Relaxed structures from a DFT study of the coincidence interface of tetragonal MoSi2(110) with O-terminated α-quartz SiO2(0001)

They can include metastable forms and reference structures, such as a clean host or a free molecule. Learned potentials proposed many of the starting structures, and made any amorphous part.

A periodic cell (Mo47O84Si129), relaxed in r2SCAN with the first 48 atoms held:
260
Lattice="13.5521 0 0 6.7438 11.755 0 -0.3492 -0.0214 22.9423" pbc="T T T"
Si 11.755 2.924 0.214
Si 16.511 5.204 0.899
Si 14.201 8.97 0.928
Si 11.928 5.315 1.021
Si 16.348 10.415 0.983
Si 7.39 2.471 1.092
Si 7.372 5.053 1.14
Si 7.349 10.39 1.106
Si 11.913 10.464 1.122
Si 9.685 6.475 1.169
Si 2.932 2.704 1.314
Mo 16.514 7.814 1.324
Mo 9.684 11.626 1.283
Mo 9.665 3.846 1.389
Mo 14.153 3.912 1.35
Si 14.214 6.468 1.43
Mo 7.365 7.794 1.386
Mo 18.674 11.575 1.368
Mo 14.141 11.664 1.422
Si 5.2 1.276 1.492
Mo 5.162 3.832 1.468
Si 5.188 6.374 1.501
Mo 11.899 7.837 1.461
Si 9.77 9.127 1.51
Si 9.543 1.252 1.565
Si 18.676 9.068 1.609
Si 13.552 1.611 1.753
Si 11.629 4.915 21.046
Si 16.412 6.561 21.291
Si 6.897 3.696 21.406
Si 12.889 10.057 21.369
Si 10.749 0.169 21.506
Si 2.037 1.526 21.527
O 11.441 3.391 21.56
Si 7.869 8.209 21.615
O 2.691 5.187 22.152
O 13.506 8.804 22.188
O 2.252 0.127 22.298
O 11.479 5.898 22.324
O 16.265 7.817 22.269
O 7.321 2.45 22.35
O 6.627 4.956 22.401
O 17.121 10.687 22.513
O 12.354 11.065 22.545
O 7.086 9.258 22.631
O 11.217 1.247 22.662
O 1.825 2.641 22.718
O 8.364 7.029 22.671
Mo 1.802 1.869 3.529
Si 10.806 4.485 3.506
Si 15.312 4.511 3.546
Si 8.554 11.022 3.54
Si 17.551 11.018 3.535
Si 4.033 0.547 3.594
Mo 10.838 1.853 3.631
Si 4.05 3.212 3.613
Si 8.577 3.188 3.559
Si 13.048 3.291 3.576
Si 6.305 4.464 3.575
Mo 8.557 5.81 3.58
Mo 13.071 5.825 3.605
Si 6.314 7.099 3.623
Si 10.821 7.114 3.589
Si 15.353 7.127 3.566
Si 8.517 8.396 3.586
Si 13.059 8.438 3.564
Mo 15.326 9.713 3.646
Si 13.07 11.004 3.551
Si 8.535 0.536 3.654
Si 13.076 0.458 3.713
Mo 6.292 1.873 3.658
Mo 4.038 5.813 3.654
Si 17.534 8.403 3.667
Mo 6.298 9.714 3.657
Mo 10.789 9.728 3.666
Si 5.195 1.217 5.844
Si 2.902 2.522 5.84
Mo 14.209 3.82 5.833
Si 7.45 5.139 5.84
Si 9.669 6.426 5.824
Si 14.184 6.442 5.833
Si 14.205 9.064 5.839
Si 16.44 10.352 5.845
Si 0.679 1.234 5.862
Si 9.723 1.234 5.854
Si 7.444 2.526 5.873
Si 11.946 2.531 5.868
Mo 5.175 3.832 5.871
Mo 9.7 3.83 5.853
Si 2.908 5.144 5.873
Si 11.948 5.14 5.863
Si 5.157 6.436 5.853
Mo 7.427 7.739 5.87
Mo 11.941 7.741 5.861
Mo 16.453 7.743 5.883
Si 5.174 9.053 5.869
Si 9.692 9.061 5.867
Si 7.426 10.344 5.883
Si 11.937 10.357 5.881
Mo 9.657 11.688 5.854
Mo 14.185 11.667 5.882
Mo 18.71 11.67 5.882
Si 4.052 0.535 8.094
Si 8.579 0.561 8.094
Si 13.072 0.563 8.124
Mo 1.789 1.878 8.105
Mo 6.32 1.869 8.105
Mo 10.817 1.878 8.126
Si 4.064 3.181 8.111
Si 6.298 4.469 8.127
Si 15.335 4.473 8.147
Mo 13.092 5.75 8.113
Mo 4.04 5.795 8.113
Mo 8.561 5.762 8.122
Si 6.312 7.084 8.136
Si 10.82 7.073 8.099
Si 15.329 7.1 8.125
Si 8.569 8.383 8.126
Si 13.061 8.398 8.126
Si 17.588 8.4 8.145
Mo 6.302 9.678 8.097
Mo 10.796 9.703 8.093
Mo 15.347 9.704 8.102
Si 8.547 11.004 8.144
Si 17.608 11.016 8.13
Si 8.593 3.181 8.169
Si 13.069 3.162 8.178
Si 10.821 4.446 8.19
Si 13.048 10.991 8.203
Si 0.627 1.24 10.32
Si 5.159 1.162 10.314
Si 2.947 2.46 10.318
Mo 5.175 3.81 10.265
Si 9.715 6.417 10.334
Mo 7.471 7.702 10.342
Mo 11.97 7.669 10.277
Si 16.457 10.406 10.324
Mo 14.156 11.634 10.29
Mo 18.744 11.691 10.286
Si 9.796 1.231 10.419
Si 7.382 2.461 10.379
Mo 14.294 3.799 10.413
Si 12.033 5.046 10.414
Si 7.467 5.097 10.354
Si 2.977 5.198 10.382
Si 5.134 6.427 10.382
Si 14.193 6.428 10.396
Mo 16.45 7.805 10.351
Si 5.232 9.077 10.39
Si 9.768 9.056 10.379
Si 14.204 9.056 10.351
Si 7.377 10.292 10.36
Mo 9.594 11.653 10.352
Mo 9.706 3.823 10.494
Mo 12.064 10.302 11.062
Mo 12.011 2.422 11.386
O 9.703 3.746 12.586
Si 15.367 3.986 12.577
Si 7.458 6.803 12.59
Si 16.563 8.712 12.589
Si 8.792 11.359 12.583
Si 12.269 8.093 12.654
Si 5.982 0.008 12.829
O 3.22 3.299 13.137
O 12.36 1.98 13.217
O 0.644 0.058 13.289
O 5.125 1.343 13.251
O 17.963 8.869 13.447
O 8.479 5.906 13.476
O 6.076 6.763 13.488
O 13.484 7.372 13.516
O 15.529 9.617 13.466
O 15.013 5.115 13.679
O 9.364 10.304 13.651
O 7.299 0.066 13.809
O 11.042 8.157 13.753
Si 9.143 4.464 13.908
Si 4.23 2.404 14.069
Si 13.191 0.97 14.184
Si 5.345 7.915 14.37
Si 14.121 6.229 14.466
Si 10.284 9.338 14.542
Si 15.003 10.721 14.525
O 7.969 3.607 14.692
O 5.277 3.363 14.833
O 12.15 0.053 15.019
O 3.261 1.535 15.025
O 10.349 4.778 14.955
O 6.54 8.806 15.023
O 14.154 1.78 15.217
O 12.955 5.415 15.228
O 11.402 10.287 15.237
O 16.261 11.46 15.201
O 15.19 6.97 15.433
O 4.356 7.207 15.431
O 9.247 8.624 15.541
O 14.071 9.991 15.625
Si 6.682 3.401 15.664
Si 2 1.651 16.034
Si 11.565 5.042 15.978
Si 17.635 11.659 16.03
Si 7.736 8.554 16.101
Si 16.562 6.949 16.295
Si 12.609 10.107 16.309
O 6.797 2.031 16.542
O 7.531 7.067 16.637
O 6.524 4.638 16.683
O 2.048 0.306 16.923
O 10.746 1.252 16.907
O 2.176 2.996 16.881
O 11.805 3.702 16.869
O 11.209 6.295 16.943
O 3.183 5.489 16.958
O 17.873 10.366 16.988
O 12.342 8.728 17.068
O 7.626 9.666 17.255
O 12.561 11.401 17.261
O 16.434 8.148 17.375
Si 7.113 5.838 17.57
Si 6.405 1.058 17.782
Si 11.204 2.518 17.798
Si 2.522 4.277 17.794
Si 11.792 7.461 17.893
Si 8.294 10.941 17.977
Si 17.192 9.387 18.097
O 8.466 5.338 18.289
O 14.667 4.793 18.389
O 7.771 0.727 18.604
O 9.897 3.088 18.575
O 5.952 6.336 18.573
O 5.236 1.716 18.694
O 13.077 6.933 18.712
O 12.348 2.001 18.835
O 10.571 7.989 18.82
O 7.103 11.576 18.836
O 3.587 3.814 18.911
O 16.101 10.279 18.908
O 9.557 10.462 18.88
O 4.793 8.738 19.047
Si 9.24 4.374 19.314
Si 14.04 5.859 19.43
Si 15.208 11.433 19.626
Si 13.116 0.888 19.728
Si 4.413 2.68 19.711
Si 5.428 7.377 19.696
Si 10.227 9.264 19.753
O 10.461 5.223 19.967
O 15.263 6.615 20.145
O 8.14 3.923 20.403
O 13.113 5.026 20.446
O 11.611 9.721 20.437
O 14.026 10.746 20.469
O 12.038 -0.006 20.561
O 9.46 0.521 20.606
O 3.337 1.848 20.601
O 5.512 3.41 20.634
O 4.317 6.619 20.57
O 6.751 7.736 20.57
O 0.657 1.6 20.679
O 9.147 8.82 20.878

A periodic cell (Mo47O84Si129), relaxed in r2SCAN with the first 48 atoms held:
260
Lattice="13.5521 0 0 6.7438 11.755 0 -0.3492 -0.0214 22.9423" pbc="T T T"
Si 11.755 2.924 0.214
Si 16.511 5.204 0.899
Si 14.201 8.97 0.928
Si 11.928 5.315 1.021
Si 16.348 10.415 0.983
Si 7.39 2.471 1.092
Si 7.372 5.053 1.14
Si 7.349 10.39 1.106
Si 11.913 10.464 1.122
Si 9.685 6.475 1.169
Si 2.932 2.704 1.314
Mo 16.514 7.814 1.324
Mo 9.684 11.626 1.283
Mo 9.665 3.846 1.389
Mo 14.153 3.912 1.35
Si 14.214 6.468 1.43
Mo 7.365 7.794 1.386
Mo 18.674 11.575 1.368
Mo 14.141 11.664 1.422
Si 5.2 1.276 1.492
Mo 5.162 3.832 1.468
Si 5.188 6.374 1.501
Mo 11.899 7.837 1.461
Si 9.77 9.127 1.51
Si 9.543 1.252 1.565
Si 18.676 9.068 1.609
Si 13.552 1.611 1.753
Si 11.629 4.915 21.046
Si 16.412 6.561 21.291
Si 6.897 3.696 21.406
Si 12.889 10.057 21.369
Si 10.749 0.169 21.506
Si 2.037 1.526 21.527
O 11.441 3.391 21.56
Si 7.869 8.209 21.615
O 2.691 5.187 22.152
O 13.506 8.804 22.188
O 2.252 0.127 22.298
O 11.479 5.898 22.324
O 16.265 7.817 22.269
O 7.321 2.45 22.35
O 6.627 4.956 22.401
O 17.121 10.687 22.513
O 12.354 11.065 22.545
O 7.086 9.258 22.631
O 11.217 1.247 22.662
O 1.825 2.641 22.718
O 8.364 7.029 22.671
Mo 1.798 1.879 3.528
Si 10.804 4.497 3.504
Si 15.308 4.524 3.547
Si 8.55 11.031 3.536
Si 17.546 11.027 3.537
Si 4.028 0.558 3.59
Mo 10.833 1.866 3.635
Si 4.046 3.224 3.612
Si 8.574 3.2 3.56
Si 13.047 3.302 3.576
Si 6.301 4.476 3.574
Mo 8.554 5.821 3.583
Mo 13.072 5.836 3.61
Si 6.306 7.108 3.622
Si 10.82 7.124 3.589
Si 15.351 7.14 3.569
Si 8.51 8.405 3.584
Si 13.058 8.447 3.563
Si 13.069 11.016 3.553
Si 8.531 0.546 3.657
Si 13.069 0.467 3.715
Mo 6.287 1.888 3.656
Mo 4.033 5.825 3.659
Si 17.529 8.413 3.669
Mo 6.292 9.723 3.658
Mo 10.786 9.74 3.664
Mo 15.324 9.722 3.655
Si 5.19 1.242 5.837
Si 2.893 2.544 5.834
Mo 14.204 3.842 5.841
Si 7.443 5.165 5.84
Si 9.662 6.448 5.825
Si 14.18 6.461 5.837
Si 9.685 9.079 5.844
Si 14.201 9.088 5.845
Si 0.672 1.255 5.857
Si 9.718 1.253 5.857
Si 7.437 2.549 5.871
Si 11.941 2.553 5.867
Mo 5.167 3.855 5.871
Mo 9.694 3.854 5.861
Si 2.905 5.169 5.89
Si 11.946 5.162 5.863
Si 5.146 6.453 5.867
Mo 7.418 7.76 5.873
Mo 11.936 7.764 5.87
Mo 16.443 7.764 5.901
Si 5.164 9.071 5.874
Si 7.416 10.364 5.874
Si 11.931 10.378 5.872
Si 16.428 10.373 5.859
Mo 9.651 11.707 5.851
Mo 14.182 11.691 5.883
Mo 18.701 11.686 5.887
Si 4.043 0.576 8.081
Si 8.575 0.602 8.122
Si 13.059 0.591 8.121
Mo 1.78 1.902 8.1
Mo 6.312 1.887 8.109
Mo 10.822 1.914 8.12
Si 4.053 3.207 8.091
Si 6.295 4.512 8.115
Mo 4.034 5.823 8.145
Mo 8.558 5.804 8.125
Mo 13.082 5.792 8.134
Si 10.817 7.101 8.1
Si 15.33 7.138 8.144
Si 8.544 8.411 8.08
Si 13.068 8.422 8.126
Mo 6.298 9.705 8.093
Mo 10.794 9.721 8.111
Mo 15.316 9.753 8.144
Si 8.532 11.035 8.124
Si 17.584 11.048 8.15
Si 8.592 3.206 8.157
Si 13.068 3.194 8.172
Si 10.817 4.48 8.191
Si 15.335 4.506 8.163
Si 6.253 7.09 8.188
Si 17.579 8.423 8.154
Si 13.055 11.048 8.156
Mo 5.186 3.913 10.243
Si 0.628 1.255 10.317
Si 5.132 1.303 10.316
Si 2.955 2.475 10.29
Mo 7.436 7.732 10.336
Mo 11.956 7.744 10.306
Mo 9.597 11.674 10.298
Mo 18.732 11.725 10.285
Si 9.803 1.277 10.404
Si 7.378 2.555 10.371
Mo 14.317 3.818 10.431
Si 7.438 5.096 10.375
Si 12.037 5.056 10.41
Si 9.694 6.435 10.351
Si 14.195 6.471 10.371
Mo 16.461 7.839 10.386
Si 5.212 9.119 10.383
Si 9.734 9.052 10.362
Si 14.174 9.134 10.405
Si 7.365 10.336 10.359
Si 11.849 10.378 10.412
Si 16.406 10.469 10.388
Mo 14.119 11.741 10.36
Mo 9.712 3.858 10.465
Si 2.978 5.251 10.453
Mo 5.216 6.471 10.977
Mo 12.022 2.435 11.391
Si 7.465 6.743 12.547
Si 8.892 11.288 12.544
Si 6.679 0.517 12.588
O 9.766 3.78 12.596
Si 15.485 3.864 12.567
Si 12.245 7.54 12.629
Si 16.545 8.753 12.594
O 5.31 1.248 13.148
O 3.325 3.111 13.058
O 12.47 1.889 13.196
O 5.883 6.731 13.227
O 13.527 6.931 13.428
O 9.533 10.094 13.433
O 7.524 11.679 13.361
O 17.907 8.908 13.526
O 15.451 9.578 13.481
O 8.364 5.855 13.559
O 15.156 4.831 13.829
O 11.222 7.996 13.807
Si 9.176 4.449 13.918
O 7.486 0.167 13.956
Si 4.374 2.28 13.996
Si 13.318 0.91 14.176
Si 5.303 7.852 14.301
Si 14.215 5.956 14.521
Si 10.369 9.201 14.469
Si 15.081 10.695 14.594
O 8.07 3.52 14.713
O 5.39 3.276 14.758
O 10.385 4.824 14.949
O 6.613 8.58 14.912
O 3.423 1.434 15.002
O 12.286 0.033 15.071
O 14.307 1.758 15.157
O 11.435 10.187 15.176
O 16.416 11.295 15.241
O 13.037 5.222 15.328
O 15.22 6.856 15.417
O 4.38 7.099 15.38
O 9.286 8.503 15.431
Si 6.746 3.429 15.652
O 14.098 9.991 15.661
Si 2.149 1.687 15.987
Si 11.579 5.024 16.014
Si 7.793 8.552 16.04
Si 17.762 11.625 16.065
Si 16.59 6.944 16.283
Si 12.613 10.128 16.29
O 6.567 4.798 16.493
O 6.838 2.161 16.663
O 2.325 3.115 16.697
O 10.766 1.243 16.876
O 11.27 6.358 16.88
O 7.592 7.222 16.892
O 7.694 9.872 16.948
O 2.158 0.473 17.049
O 11.725 3.72 16.96
O 3.238 5.577 17.099
O 18.03 10.392 17.086
O 12.526 11.496 17.126
O 16.465 8.241 17.235
O 12.354 8.814 17.162
Si 7.158 5.839 17.574
Si 6.428 1.066 17.786
Si 11.197 2.469 17.834
Si 2.577 4.276 17.784
Si 11.846 7.472 17.895
Si 8.343 10.984 17.918
Si 17.253 9.375 18.089
O 8.501 5.2 18.199
O 14.7 4.704 18.405
O 7.796 0.633 18.552
O 5.998 6.194 18.64
O 13.152 6.892 18.638
O 9.9 2.974 18.665
O 5.283 1.65 18.769
O 12.379 1.934 18.813
O 9.562 10.364 18.794
O 7.132 11.499 18.839
O 3.621 3.74 18.878
O 10.631 7.922 18.87
O 16.155 10.233 18.926
O 4.815 8.622 19.001
Si 9.253 4.313 19.314
Si 14.072 5.814 19.408
Si 15.233 11.384 19.616
Si 13.141 0.828 19.719
Si 4.435 2.643 19.731
Si 5.454 7.293 19.703
Si 10.239 9.229 19.743
O 10.463 5.191 19.949
O 15.289 6.589 20.117
O 8.13 3.935 20.4
O 13.109 5.036 20.433
O 11.606 9.739 20.431
O 14.041 10.718 20.462
O 9.466 0.503 20.591
O 3.347 1.834 20.617
O 5.507 3.413 20.646
O 4.33 6.584 20.596
O 6.764 7.717 20.566
O 18.789 11.724 20.567
O 0.671 1.572 20.657
O 9.145 8.817 20.866

A periodic cell (Mo47O84Si129), relaxed in r2SCAN with the first 48 atoms held:
260
Lattice="13.5521 0 0 6.7438 11.755 0 -0.3492 -0.0214 22.9423" pbc="T T T"
Si 11.755 2.924 0.214
Si 16.511 5.204 0.899
Si 14.201 8.97 0.928
Si 11.928 5.315 1.021
Si 16.348 10.415 0.983
Si 7.39 2.471 1.092
Si 7.372 5.053 1.14
Si 7.349 10.39 1.106
Si 11.913 10.464 1.122
Si 9.685 6.475 1.169
Si 2.932 2.704 1.314
Mo 16.514 7.814 1.324
Mo 9.684 11.626 1.283
Mo 9.665 3.846 1.389
Mo 14.153 3.912 1.35
Si 14.214 6.468 1.43
Mo 7.365 7.794 1.386
Mo 18.674 11.575 1.368
Mo 14.141 11.664 1.422
Si 5.2 1.276 1.492
Mo 5.162 3.832 1.468
Si 5.188 6.374 1.501
Mo 11.899 7.837 1.461
Si 9.77 9.127 1.51
Si 9.543 1.252 1.565
Si 18.676 9.068 1.609
Si 13.552 1.611 1.753
Si 11.629 4.915 21.046
Si 16.412 6.561 21.291
Si 6.897 3.696 21.406
Si 12.889 10.057 21.369
Si 10.749 0.169 21.506
Si 2.037 1.526 21.527
O 11.441 3.391 21.56
Si 7.869 8.209 21.615
O 2.691 5.187 22.152
O 13.506 8.804 22.188
O 2.252 0.127 22.298
O 11.479 5.898 22.324
O 16.265 7.817 22.269
O 7.321 2.45 22.35
O 6.627 4.956 22.401
O 17.121 10.687 22.513
O 12.354 11.065 22.545
O 7.086 9.258 22.631
O 11.217 1.247 22.662
O 1.825 2.641 22.718
O 8.364 7.029 22.671
Mo 1.795 1.878 3.533
Si 10.799 4.497 3.506
Si 15.303 4.523 3.545
Si 8.545 11.03 3.537
Si 17.542 11.028 3.535
Si 4.023 0.557 3.591
Mo 10.828 1.867 3.638
Si 4.043 3.224 3.614
Si 8.57 3.2 3.56
Si 13.043 3.302 3.576
Si 6.297 4.477 3.576
Mo 8.551 5.82 3.59
Mo 13.066 5.836 3.612
Si 6.307 7.11 3.628
Si 10.814 7.124 3.59
Si 15.346 7.14 3.568
Si 8.509 8.405 3.583
Si 13.051 8.447 3.564
Si 13.062 11.015 3.554
Si 8.526 0.547 3.656
Si 13.064 0.467 3.716
Mo 6.282 1.888 3.658
Mo 4.03 5.825 3.66
Si 17.524 8.414 3.667
Mo 6.289 9.723 3.661
Mo 10.78 9.739 3.67
Mo 15.317 9.723 3.653
Si 5.183 1.242 5.836
Si 2.886 2.544 5.838
Mo 14.195 3.843 5.847
Si 7.438 5.16 5.844
Si 9.654 6.449 5.834
Si 14.171 6.462 5.833
Si 14.19 9.09 5.842
Si 0.664 1.255 5.857
Si 9.71 1.253 5.855
Si 7.429 2.548 5.874
Si 11.933 2.552 5.871
Mo 5.161 3.855 5.879
Mo 9.687 3.854 5.867
Si 2.894 5.167 5.879
Si 11.937 5.163 5.864
Si 5.139 6.456 5.86
Mo 7.416 7.759 5.884
Mo 11.925 7.765 5.877
Mo 16.436 7.764 5.897
Si 5.157 9.074 5.869
Si 9.673 9.077 5.858
Si 7.409 10.36 5.881
Si 11.915 10.376 5.886
Si 16.42 10.375 5.855
Mo 9.645 11.705 5.858
Mo 14.171 11.694 5.88
Mo 18.694 11.687 5.888
Si 4.028 0.579 8.077
Si 8.561 0.598 8.116
Si 13.05 0.59 8.122
Mo 1.766 1.902 8.106
Mo 6.303 1.894 8.115
Mo 10.808 1.906 8.126
Si 4.045 3.218 8.108
Si 6.285 4.499 8.143
Mo 4.021 5.829 8.139
Mo 13.069 5.795 8.139
Si 6.298 7.116 8.121
Si 10.799 7.113 8.104
Si 15.308 7.14 8.126
Si 13.051 8.42 8.131
Si 17.559 8.439 8.15
Mo 6.275 9.705 8.098
Mo 10.773 9.719 8.129
Mo 15.301 9.753 8.133
Si 8.524 11.02 8.121
Si 13.035 11.039 8.142
Si 17.577 11.046 8.149
Si 8.579 3.204 8.161
Si 13.056 3.189 8.176
Si 10.814 4.474 8.191
Si 15.314 4.5 8.169
Mo 8.541 5.79 8.152
Si 8.572 8.425 8.177
Si 0.607 1.236 10.324
Si 5.118 1.27 10.277
Si 2.929 2.472 10.286
Mo 5.137 3.86 10.267
Si 9.742 6.43 10.337
Mo 11.923 7.753 10.349
Mo 16.42 7.841 10.345
Si 7.358 10.334 10.344
Mo 9.598 11.673 10.302
Mo 14.095 11.723 10.346
Mo 18.724 11.709 10.29
Si 9.784 1.252 10.395
Si 7.362 2.55 10.392
Mo 14.286 3.8 10.442
Si 7.468 5.096 10.412
Si 12.027 5.051 10.417
Si 2.947 5.242 10.43
Si 5.097 6.476 10.397
Si 14.199 6.464 10.368
Mo 7.497 7.758 10.362
Si 5.195 9.112 10.392
Si 14.178 9.125 10.399
Si 11.842 10.356 10.379
Si 16.382 10.447 10.374
Mo 9.728 3.835 10.452
Mo 9.618 9.05 11.044
Mo 11.99 2.437 11.406
Si 15.54 3.852 12.538
Si 7.578 6.688 12.55
Si 6.715 0.512 12.58
O 9.93 3.667 12.597
Si 16.578 8.659 12.587
Si 8.914 11.267 12.553
Si 12.287 7.455 12.652
O 3.43 3.138 12.991
O 9.643 9.829 13.144
O 5.354 1.234 13.163
O 12.525 1.767 13.174
O 13.598 6.849 13.397
O 17.987 8.751 13.44
O 8.636 5.842 13.453
O 6.202 6.688 13.462
O 15.56 9.575 13.479
O 7.589 11.514 13.478
O 15.22 4.77 13.842
O 7.578 0.181 13.918
Si 9.323 4.406 13.887
O 11.32 7.878 13.906
Si 4.434 2.304 13.981
Si 13.361 0.833 14.193
Si 5.416 7.815 14.328
Si 10.414 9.113 14.416
Si 14.302 5.92 14.522
Si 15.13 10.686 14.572
O 5.47 3.302 14.713
O 8.147 3.556 14.682
O 10.519 4.758 14.936
O 3.467 1.502 15.006
O 6.567 8.743 14.997
O 12.318 0.004 15.116
O 0.799 1.725 15.133
O 11.404 10.203 15.083
O 16.433 11.27 15.296
O 13.14 5.228 15.386
O 15.316 6.857 15.366
O 4.469 7.081 15.407
O 9.252 8.565 15.359
Si 6.819 3.455 15.62
O 14.071 9.98 15.568
Si 2.18 1.714 15.984
Si 11.666 5.021 16.034
Si 7.789 8.61 16.051
Si 17.784 11.633 16.1
Si 12.595 10.153 16.208
Si 16.661 6.949 16.274
O 6.621 4.811 16.474
O 6.888 2.182 16.634
O 2.303 3.147 16.693
O 7.62 7.241 16.848
O 10.787 1.28 16.862
O 11.301 6.368 16.861
O 11.792 3.742 17.013
O 7.77 9.889 17.009
O 12.531 11.533 17.028
O 2.213 0.505 17.053
O 3.264 5.59 17.115
O 12.32 8.848 17.095
O 16.506 8.259 17.209
O 18.054 10.434 17.157
Si 7.176 5.872 17.553
Si 6.436 1.082 17.741
Si 11.205 2.49 17.846
Si 2.574 4.299 17.787
Si 11.849 7.508 17.865
Si 8.39 11.036 17.948
Si 17.258 9.384 18.106
O 8.508 5.25 18.215
O 14.697 4.75 18.391
O 7.781 0.619 18.532
O 9.888 3.003 18.641
O 6.001 6.232 18.604
O 13.155 6.953 18.633
O 5.28 1.666 18.719
O 12.355 1.942 18.85
O 10.62 7.96 18.825
O 9.599 10.435 18.845
O 7.155 11.55 18.836
O 3.602 3.737 18.884
O 16.128 10.216 18.927
O 4.805 8.633 19.033
Si 9.247 4.334 19.312
Si 14.063 5.854 19.398
Si 15.224 11.385 19.609
Si 13.138 0.839 19.736
Si 4.434 2.635 19.716
Si 5.452 7.294 19.704
Si 10.242 9.242 19.743
O 10.458 5.2 19.959
O 15.282 6.608 20.124
O 8.124 3.938 20.392
O 13.096 5.059 20.408
O 11.614 9.716 20.437
O 14.033 10.734 20.467
O 9.472 0.5 20.575
O 3.347 1.821 20.604
O 5.512 3.395 20.637
O 4.328 6.567 20.585
O 6.76 7.704 20.574
O 18.797 11.714 20.576
O 0.661 1.587 20.678
O 9.141 8.81 20.851
